Relaxed structures from a DFT study of the asymmetric 52.2° grain boundary (3 -4 0)/(2 -11 10) (Σ75) in CsCl-type NiAl

They can include metastable forms and reference structures, such as a clean host or a free molecule. Learned potentials proposed many of the starting structures, and made any amorphous part.

A form of the boundary (154 Al and 154 Ni atoms), relaxed in r2SCAN:
308
Lattice="8.5913 0 0.007 -2.8638 14.3188 -0.0071 -2.5225 -3.1413 30.004" pbc="T T T"
Ni -0.009 7.163 0.009
Ni 2.864 7.159 0
Al 7.169 5.147 0.25
Al 1.424 5.151 0.264
Al 4.294 5.151 0.257
Ni -0.002 3.14 0.636
Ni 2.857 3.157 0.64
Ni 5.731 3.153 0.622
Al 1.433 1.148 0.909
Al 4.286 1.155 0.912
Al 7.156 1.152 0.907
Ni 0.006 13.444 1.081
Ni 5.718 13.449 1.081
Ni 2.855 13.456 1.091
Al -1.433 11.444 1.384
Al 1.444 11.442 1.379
Al 4.282 11.442 1.37
Ni 2.878 9.424 1.768
Ni 0.015 9.45 1.759
Ni 5.718 9.451 1.776
Al 1.438 7.444 2.007
Al 4.316 7.441 1.997
Al -1.428 7.454 2.016
Ni 2.868 5.426 2.233
Ni 5.755 5.428 2.218
Ni -0.01 5.435 2.251
Al 1.421 3.441 2.641
Al 4.3 3.436 2.621
Al 7.152 3.441 2.647
Ni 5.719 1.456 2.938
Ni -0.008 1.436 2.953
Ni 2.834 1.451 2.962
Al -1.446 13.737 3.08
Al 1.415 13.754 3.111
Al 4.273 13.752 3.098
Ni 0.027 11.729 3.347
Ni 5.686 11.732 3.33
Ni 2.861 11.749 3.372
Al -1.421 9.741 3.746
Al 1.466 9.746 3.772
Al 4.297 9.74 3.796
Ni 2.911 7.727 4.009
Ni 0.027 7.78 4.031
Ni 5.736 7.758 4.047
Al 1.43 5.732 4.215
Al 4.348 5.714 4.186
Al -1.395 5.732 4.255
Ni 2.895 3.736 4.643
Ni -0.014 3.748 4.696
Ni 5.683 3.709 4.705
Al 4.228 1.745 4.942
Al 1.396 1.758 4.995
Al 7.155 1.769 4.963
Ni -0.032 -0.299 5.058
Ni 2.792 -0.293 5.083
Ni 5.706 -0.235 5.1
Al -1.486 11.994 5.253
Al 1.463 12.009 5.366
Al 4.256 12.036 5.365
Ni 0.016 9.996 5.815
Ni 5.773 10.008 5.825
Ni 2.918 10.06 5.912
Ni 2.921 5.961 6.034
Al -1.398 8.02 6.05
Al 1.53 8.064 6.014
Ni 5.775 5.97 6.114
Al 4.357 7.98 6.14
Ni 0.106 6.058 6.238
Al 1.449 4.078 6.615
Al -1.48 3.976 6.715
Ni 5.584 1.989 6.922
Al 4.247 4.058 6.936
Al 4.192 -0.036 7.032
Al 1.312 0.003 7.101
Al 7.117 0.121 7.074
Ni 2.754 2.044 7.128
Ni 0.007 2.203 7.133
Ni -0.109 12.24 7.089
Ni -2.886 12.338 7.179
Ni 2.85 12.345 7.416
Al 4.473 10.456 7.881
Ni 0.095 8.061 8.025
Al 1.475 10.14 7.989
Al -1.377 10.381 7.984
Al -1.47 6.171 8.068
Ni 4.427 6.235 8.078
Al 1.985 6.463 8.071
Ni 5.894 8.332 8.148
Ni 3.228 8.538 8.211
Ni 5.309 0.012 9.109
Al 6.61 2.049 9.141
Al 0.912 12.408 9.095
Ni -1.524 12.867 9.126
Ni 0.227 0.957 9.247
Al 4.579 13.088 9.183
Al 2.709 0.606 9.257
Ni 4.144 2.587 9.264
Al 1.597 3.162 9.285
Ni -0.792 4.097 9.496
Al 5.365 4.674 9.655
Ni 2.904 5.264 9.903
Al 0.48 6.025 10.062
Al 4.352 7.389 10.108
Ni -1.9 6.73 10.224
Ni 1.876 7.985 10.205
Al -0.442 8.71 10.27
Ni -2.755 9.392 10.434
Al 3.442 9.965 10.417
Ni 1.138 10.61 10.705
Al -1.218 11.279 10.814
Ni 5.011 11.833 11.036
Al 2.644 12.617 11.005
Ni 3.075 -1.005 11.132
Ni 6.937 0.298 11.133
Al 0.694 -0.401 11.175
Al 4.547 1.006 11.22
Ni 2.117 1.665 11.332
Al -0.274 2.325 11.323
Ni 5.924 3.012 11.392
Al 3.534 3.64 11.549
Ni 1.138 4.277 11.623
Al -1.302 5.011 11.813
Ni 4.863 5.727 11.924
Al 2.481 6.363 12.026
Ni 0.092 7.086 12.173
Al -2.279 7.734 12.31
Ni 3.935 8.343 12.317
Al 1.598 8.989 12.454
Ni -0.74 9.675 12.562
Al -3.141 10.264 12.719
Ni 3.077 10.944 12.722
Al 0.688 11.67 12.869
Al 7.341 -1.292 13.049
Ni -1.728 12.314 13
Ni 4.933 -0.599 13.087
Al 2.55 0.071 13.216
Ni 0.146 0.735 13.265
Al 6.386 1.404 13.296
Ni 3.999 2.082 13.394
Al 1.602 2.736 13.515
Ni -0.776 3.403 13.557
Al 5.425 4.078 13.68
Ni 3.035 4.739 13.789
Al 0.64 5.388 13.917
Ni -1.741 6.071 14.055
Al 4.455 6.733 14.175
Ni 2.063 7.371 14.266
Al -0.296 8.05 14.406
Ni -2.659 8.702 14.533
Al 3.538 9.356 14.575
Ni 1.171 10.036 14.641
Al -1.224 10.699 14.77
Ni -3.606 11.376 14.839
Al 2.586 12.054 14.888
Ni 0.183 12.743 14.995
Al 0.643 -0.887 15.117
Ni 6.836 -0.208 15.166
Al 4.454 0.468 15.235
Ni 2.059 1.132 15.364
Al -0.308 1.811 15.43
Ni 5.889 2.466 15.472
Al 3.526 3.117 15.599
Ni 1.166 3.796 15.739
Al -1.226 4.435 15.83
Ni 4.97 5.097 15.95
Al 2.589 5.779 16.088
Ni 0.195 6.428 16.216
Al -2.196 7.089 16.325
Ni 4.006 7.765 16.448
Al 1.628 8.432 16.49
Ni -0.77 9.085 16.611
Al -3.156 9.763 16.709
Ni 3.083 10.432 16.74
Al 0.679 11.096 16.789
Ni -1.704 11.767 16.918
Ni 4.958 -1.146 17.005
Al -4.111 12.459 16.956
Al 2.542 -0.503 17.136
Ni 0.153 0.223 17.283
Al 6.371 0.904 17.286
Ni 3.97 1.493 17.443
Al 1.631 2.179 17.551
Ni -0.706 2.825 17.688
Al 5.509 3.433 17.695
Ni 3.138 4.082 17.832
Al 0.748 4.804 17.979
Ni -1.634 5.441 18.081
Al 4.531 6.157 18.192
Ni 2.091 6.89 18.382
Al -0.305 7.528 18.456
Ni -2.695 8.155 18.613
Al 3.504 8.843 18.682
Ni 1.113 9.502 18.673
Al -1.317 10.161 18.785
Al 2.536 11.568 18.83
Ni -3.708 10.87 18.872
Ni 0.155 12.173 18.873
Al 0.586 -1.45 19
Ni -1.781 -0.666 18.969
Al 4.448 -0.111 19.191
Ni 2.091 0.557 19.3
Al -0.212 1.202 19.588
Ni 5.985 1.776 19.571
Al 3.671 2.458 19.735
Ni 1.354 3.182 19.8
Ni 5.13 4.437 19.781
Al -1.122 3.779 19.897
Al 2.75 5.143 19.943
Ni 0.325 5.904 20.102
Al -2.135 6.493 20.35
Ni 4.022 7.07 20.509
Al 1.633 8.005 20.72
Ni -0.914 8.581 20.741
Al 0.521 10.562 20.748
Al -1.349 -1.92 20.822
Ni 3.002 10.21 20.758
Ni 4.754 -1.699 20.879
Al 2.317 -1.24 20.91
Al -3.38 9.119 20.864
Ni -2.08 11.156 20.896
Ni 0.002 2.629 21.794
Ni -2.665 2.835 21.857
Al 1.245 4.705 21.934
Ni -1.197 4.933 21.927
Al 4.699 4.996 21.937
Al 4.606 0.787 22.021
Al 1.754 1.028 22.016
Ni 3.135 3.106 21.98
Al -1.244 0.711 22.124
Ni 0.38 -1.177 22.589
Ni 6.116 -1.17 22.826
Ni 3.338 -1.073 22.916
Ni 3.222 8.964 22.872
Ni 0.476 9.123 22.877
Al -3.887 11.046 22.931
Al 1.918 11.164 22.904
Al -0.962 11.203 22.973
Al -1.018 7.109 23.069
Ni -2.355 9.178 23.083
Al -3.882 7.191 23.283
Al 1.781 7.09 23.39
Ni 3.124 5.11 23.767
Al -1.127 3.187 23.865
Ni -2.545 5.198 23.891
Al 1.7 3.104 23.991
Al 4.627 3.148 23.955
Ni 0.308 5.206 23.971
Ni 0.311 1.108 24.093
Ni -2.544 1.16 24.18
Ni 3.214 1.172 24.19
Al -1.026 -0.868 24.64
Al 1.766 -0.842 24.639
Al 4.716 -0.827 24.752
Ni -2.477 11.402 24.905
Ni 0.438 11.461 24.922
Ni 3.262 11.466 24.947
Al -3.926 9.398 25.042
Al 1.834 9.409 25.01
Al -0.998 9.422 25.063
Ni 3.243 7.42 25.309
Ni -2.453 7.459 25.3
Ni 0.335 7.431 25.362
Al 1.799 5.436 25.79
Al 4.624 5.435 25.75
Al -1.119 5.453 25.819
Ni -2.506 3.409 25.958
Ni 0.319 3.441 25.996
Ni 3.203 3.388 25.974
Al -1.067 1.428 26.209
Al 1.763 1.421 26.233
Al 4.651 1.427 26.259
Ni 0.369 -0.581 26.633
Ni -2.456 -0.565 26.675
Ni 3.203 -0.562 26.658
Al -1.044 -2.585 26.907
Al 1.814 -2.587 26.894
Al 4.675 -2.569 26.925
Ni 0.395 9.716 27.043
Ni -2.49 9.712 27.067
Ni 3.238 9.732 27.052
Al -3.922 7.727 27.358
Al -1.071 7.731 27.384
Al 1.809 7.727 27.364
Ni -2.525 5.74 27.787
Ni 0.362 5.742 27.772
Ni 3.24 5.733 27.754
Al -1.086 3.727 28.008
Al 1.792 3.723 27.998
Al 4.658 3.714 27.989
Ni -2.489 1.716 28.229
Ni 0.352 1.744 28.237
Ni 3.215 1.717 28.246
Al -1.052 -0.274 28.635
Al 1.785 -0.274 28.626
Al 4.663 -0.277 28.621
Ni -2.489 -2.281 28.924
Ni 0.375 -2.288 28.914
Ni 3.223 -2.276 28.924
Al -3.927 10.015 29.098
Al -1.057 10.013 29.093
Al 1.797 10.019 29.096
Ni -2.501 8.015 29.383
Ni 0.373 8.011 29.365
Ni 3.231 8.028 29.369
Al -1.065 6.016 29.748
Al 1.806 6.016 29.741
Al -3.94 6.02 29.755
Ni 3.239 4.005 29.996

A form of the boundary (171 Al and 171 Ni atoms), relaxed in r2SCAN:
342
Lattice="8.5913 0 -0.0053 -2.8638 14.3188 -0.0021 -2.505 2.2016 33.2502" pbc="T T T"
Ni -1.432 7.159 0
Ni 4.271 7.152 0.006
Al 0.002 5.157 0.338
Al 2.87 5.154 0.334
Al 5.721 5.156 0.339
Ni 4.296 3.147 0.716
Ni 1.437 3.154 0.708
Ni 7.151 3.159 0.723
Al -0.007 1.158 0.95
Al 2.863 1.153 0.946
Al 5.728 1.152 0.94
Ni -1.44 13.445 1.078
Ni 1.427 13.443 1.074
Ni 4.3 13.444 1.056
Al -0.003 11.438 1.301
Al 2.862 11.441 1.305
Al 5.73 11.435 1.297
Ni -1.423 9.414 1.649
Ni 1.432 9.439 1.665
Ni 4.295 9.428 1.653
Al 0.016 7.441 2.002
Al 2.853 7.444 2.006
Al 5.736 7.44 2.004
Ni 1.446 5.441 2.309
Ni 7.166 5.448 2.31
Ni 4.289 5.451 2.317
Al -0.003 3.447 2.704
Al 2.863 3.446 2.721
Al 5.723 3.452 2.722
Ni 4.3 1.447 3.012
Ni 1.426 1.467 3.009
Ni 7.13 1.467 3.021
Al 2.859 13.748 3.086
Al -2.876 13.766 3.104
Al -0.018 13.759 3.099
Ni -1.442 11.727 3.27
Ni 1.423 11.73 3.282
Ni 4.306 11.737 3.263
Al 0.005 9.729 3.636
Al 2.888 9.732 3.635
Al 5.719 9.726 3.618
Ni -1.38 7.725 4.025
Ni 4.29 7.743 3.996
Ni 1.425 7.74 4.066
Al 0.032 5.719 4.287
Al 2.893 5.723 4.312
Al 5.736 5.732 4.288
Ni 1.392 3.714 4.766
Ni 7.179 3.747 4.765
Ni 4.309 3.755 4.779
Al -0.061 1.77 5.015
Al 2.878 1.769 5.029
Al 5.697 1.77 5.08
Ni 1.421 14.02 5.097
Ni -1.455 14.112 5.14
Ni 4.242 14.058 5.109
Al 2.847 11.999 5.244
Al 5.747 12.03 5.25
Al -0.035 12.061 5.256
Ni -1.464 10.025 5.551
Ni 1.467 10.013 5.565
Ni 4.337 9.999 5.684
Al 5.757 8.02 5.945
Al 2.87 8.026 6.035
Ni -1.402 5.957 6.173
Ni 1.499 5.955 6.191
Al 0 7.965 6.211
Ni 4.374 6.062 6.282
Al 2.836 3.955 6.758
Al 5.727 4.109 6.783
Ni 1.33 2.028 6.999
Al -0.046 4.093 7.088
Ni 4.308 12.32 7.059
Al -2.949 14.365 7.112
Ni 7.043 2.05 7.211
Ni 1.397 12.308 7.171
Ni -1.493 12.432 7.228
Al 2.756 14.297 7.165
Al -0.022 14.418 7.151
Ni 4.31 2.176 7.262
Al -0.025 10.438 7.369
Al 5.823 10.093 7.726
Al 3.035 10.451 7.739
Ni 4.292 8.144 8.015
Al 2.921 6.069 8.172
Ni 0.253 6.336 8.236
Al 6.41 6.749 8.219
Al 1.664 8.358 8.627
Ni -0.78 8.687 8.683
Ni 1.243 10.694 9.234
Al 5.177 12.222 9.186
Ni 2.811 12.723 9.155
Ni -1.833 14.147 9.216
Ni 4.514 0.81 9.348
Al 2.307 1.902 9.268
Ni -1.3 11.179 9.284
Al 0.323 12.986 9.297
Ni -0.141 2.433 9.352
Al 5.892 2.987 9.395
Al 4.148 14.758 9.369
Ni 3.519 3.972 9.594
Al 1.082 4.532 9.753
Ni -1.37 5.114 9.928
Al 4.853 5.852 10.147
Ni 2.404 6.541 10.367
Al 0.032 7.135 10.447
Ni 6.213 7.831 10.434
Al 3.905 8.532 10.444
Al -0.752 9.705 10.918
Ni 5.429 10.456 10.94
Al 3.013 11.101 10.935
Ni 1.577 9.05 10.958
Al -1.707 12.502 11.22
Al 0.239 0.83 11.349
Ni 0.607 11.716 11.305
Ni 4.455 13.126 11.263
Al 2.1 13.75 11.285
Ni -0.231 14.499 11.274
Al 4.031 2.165 11.449
Ni 6.4 1.478 11.458
Ni 1.637 2.84 11.521
Al -0.752 3.447 11.647
Ni 5.473 4.096 11.725
Al 3.049 4.799 11.951
Ni 0.625 5.445 12.121
Al -1.778 6.133 12.192
Ni 4.445 6.865 12.308
Al 2.074 7.451 12.568
Ni -0.321 8.102 12.674
Al 5.891 8.821 12.685
Ni 3.537 9.514 12.746
Al 1.109 10.145 13.008
Ni -1.295 10.853 13.049
Al 4.914 11.531 13.067
Ni 2.516 12.187 13.156
Al 0.126 12.912 13.265
Ni -2.278 13.568 13.296
Al 3.954 14.212 13.377
Ni 1.571 14.894 13.411
Al 2.074 1.22 13.476
Ni -0.302 1.865 13.564
Al 5.914 2.528 13.656
Ni 3.544 3.177 13.732
Al 1.164 3.818 13.868
Ni -1.211 4.476 13.935
Al 4.989 5.159 14.048
Ni 2.62 5.796 14.227
Al 0.203 6.467 14.369
Ni -2.172 7.17 14.428
Al 4.011 7.86 14.544
Ni 1.607 8.519 14.722
Al -0.807 9.219 14.809
Ni 5.392 9.915 14.857
Al 3.004 10.575 14.957
Ni 0.593 11.288 15.081
Al -1.799 11.945 15.166
Ni 4.391 12.603 15.242
Al 2.032 13.277 15.308
Ni -0.349 13.944 15.404
Al -2.724 14.578 15.48
Al 3.993 1.582 15.626
Ni 3.491 15.239 15.567
Ni 1.615 2.209 15.733
Al -0.755 2.879 15.8
Ni 5.477 3.54 15.884
Al 3.091 4.183 15.99
Ni 0.708 4.833 16.124
Al -1.686 5.532 16.195
Ni 4.532 6.194 16.277
Al 2.118 6.866 16.413
Ni -0.293 7.568 16.55
Al 5.897 8.256 16.619
Ni 3.495 8.943 16.699
Al 1.085 9.645 16.837
Ni -1.33 10.317 16.972
Al 4.889 10.979 17.054
Ni 2.494 11.679 17.125
Al 0.111 12.328 17.259
Ni -2.275 12.971 17.365
Al 3.957 13.633 17.45
Ni 1.587 14.302 17.516
Al -0.791 14.93 17.623
Ni -0.288 1.272 17.682
Al 5.926 1.934 17.769
Ni 3.552 2.567 17.845
Al 1.17 3.234 17.942
Ni -1.189 3.908 18.008
Al 5.001 4.567 18.083
Ni 2.609 5.223 18.168
Al 0.198 5.937 18.292
Ni -2.19 6.597 18.393
Al 4.009 7.293 18.44
Ni 1.595 7.992 18.527
Al -0.809 8.651 18.706
Ni 5.374 9.341 18.821
Al 2.999 10.044 18.88
Ni 0.582 10.716 19.023
Al -1.787 11.352 19.201
Ni 4.413 12.036 19.314
Al 2.038 12.693 19.382
Ni -0.342 13.334 19.518
Al -2.712 13.984 19.593
Ni 3.504 14.646 19.685
Ni 1.632 1.618 19.838
Al 1.128 15.292 19.773
Al -0.752 2.299 19.872
Ni 5.48 2.943 19.953
Al 3.076 3.599 19.985
Ni 0.686 4.325 20.093
Al -1.712 4.981 20.182
Ni 4.497 5.659 20.2
Al 2.093 6.367 20.242
Ni -0.335 6.997 20.503
Al -2.688 7.69 20.564
Ni 3.523 8.409 20.575
Al 1.128 9.061 20.681
Ni -1.243 9.646 20.942
Al 4.98 10.378 21.057
Ni 2.577 11.066 21.129
Al 0.153 11.712 21.298
Ni -2.271 12.415 21.524
Al 3.954 13.064 21.603
Ni 1.565 13.671 21.728
Al -0.829 14.346 21.8
Ni -3.198 15.034 21.792
Ni 2.595 4.796 21.944
Al 2.964 15.681 21.9
Ni 3.434 2.013 21.976
Al 1.102 2.762 21.964
Ni -1.253 3.385 21.986
Al 4.909 4.009 22.03
Al 0.189 5.41 22.314
Ni -2.227 6.056 22.309
Al 3.955 6.806 22.332
Ni 1.625 7.462 22.291
Al -0.703 7.98 22.805
Ni -3.011 8.68 22.815
Al 3.17 9.377 22.802
Ni 0.798 9.97 22.882
Al -1.651 10.66 23.102
Ni 4.572 11.398 23.321
Al 2.12 11.98 23.496
Ni -0.317 12.539 23.655
Al -0.946 1.753 23.88
Al -2.689 13.525 23.855
Ni 3.343 14.079 23.897
Ni -1.312 15.702 23.902
Ni 5.035 2.365 24.033
Al 2.879 3.525 23.952
Ni 4.502 5.333 23.965
Ni 1.959 5.818 24.015
Al 0.895 14.61 23.982
Ni 0.391 3.788 24.095
Al -1.975 4.29 24.064
Ni 3.982 7.824 24.566
Al 1.538 8.154 24.623
Al -3.208 9.762 25.03
Ni 2.95 10.175 25.013
Al 0.281 10.442 25.078
Ni -1.09 8.368 25.234
Al 0.167 6.06 25.511
Al -2.621 6.418 25.523
Al 3.227 6.073 25.88
Ni 4.695 4.08 26.021
Ni -1.108 14.335 25.987
Ni -3.841 14.462 26.038
Al 3.224 2.093 26.098
Al 6.151 2.146 26.137
Al 0.446 2.214 26.084
Ni 1.805 4.203 26.078
Ni -1.106 4.192 26.19
Al 3.248 12.418 26.161
Ni 1.872 14.483 26.25
Al -2.525 12.403 26.466
Al 0.366 12.557 26.491
Al 3.202 8.547 27.039
Ni -1.172 10.45 26.967
Ni 1.703 10.556 27.058
Ni 4.604 10.554 27.077
Al 0.332 8.485 27.214
Al -2.555 8.491 27.305
Ni -1.135 6.512 27.565
Ni 1.735 6.498 27.684
Ni 4.666 6.487 27.698
Al -2.545 4.481 27.999
Al 0.356 4.513 28.006
Al 3.237 4.451 27.994
Ni 4.657 2.399 28.109
Ni -1.04 2.453 28.14
Ni 1.781 2.492 28.152
Al -2.494 14.741 28.169
Al 0.324 14.742 28.22
Al 3.263 14.741 28.235
Ni -3.976 12.764 28.485
Ni -1.107 12.757 28.47
Ni 1.81 12.797 28.483
Al 0.309 10.788 28.938
Al -2.534 10.779 28.961
Al 3.17 10.793 28.962
Ni 1.777 8.771 29.183
Ni 4.582 8.787 29.224
Ni -1.087 8.768 29.254
Al -2.517 6.786 29.631
Al 0.314 6.78 29.614
Al 3.197 6.783 29.613
Ni -1.104 4.775 29.986
Ni 1.779 4.782 29.967
Ni 4.645 4.784 29.979
Al 6.078 2.746 30.145
Al 0.343 2.764 30.163
Al 3.221 2.753 30.15
Ni -3.928 15.045 30.229
Ni 1.776 15.044 30.24
Ni -1.098 15.065 30.238
Al -2.521 13.059 30.527
Al 0.339 13.066 30.529
Al 3.206 13.065 30.545
Ni -3.964 11.063 30.939
Ni -1.087 11.06 30.933
Ni 1.756 11.07 30.94
Al -2.534 9.071 31.245
Al 0.349 9.067 31.244
Al 3.186 9.071 31.247
Ni -1.092 7.083 31.597
Ni 1.77 7.073 31.584
Ni 4.626 7.097 31.6
Al 0.34 5.07 31.945
Al 3.206 5.074 31.949
Al -2.528 5.076 31.953
Ni -1.098 3.067 32.194
Ni 1.775 3.068 32.175
Ni 4.642 3.067 32.172
Al -2.526 15.36 32.309
Al 0.339 15.358 32.304
Al 3.209 15.353 32.299
Ni -3.949 13.352 32.526
Ni -1.094 13.365 32.533
Ni 1.766 13.357 32.541
Al -2.519 11.356 32.911
Al 0.332 11.358 32.915
Al 3.2 11.355 32.911
Ni -1.069 9.359 33.244
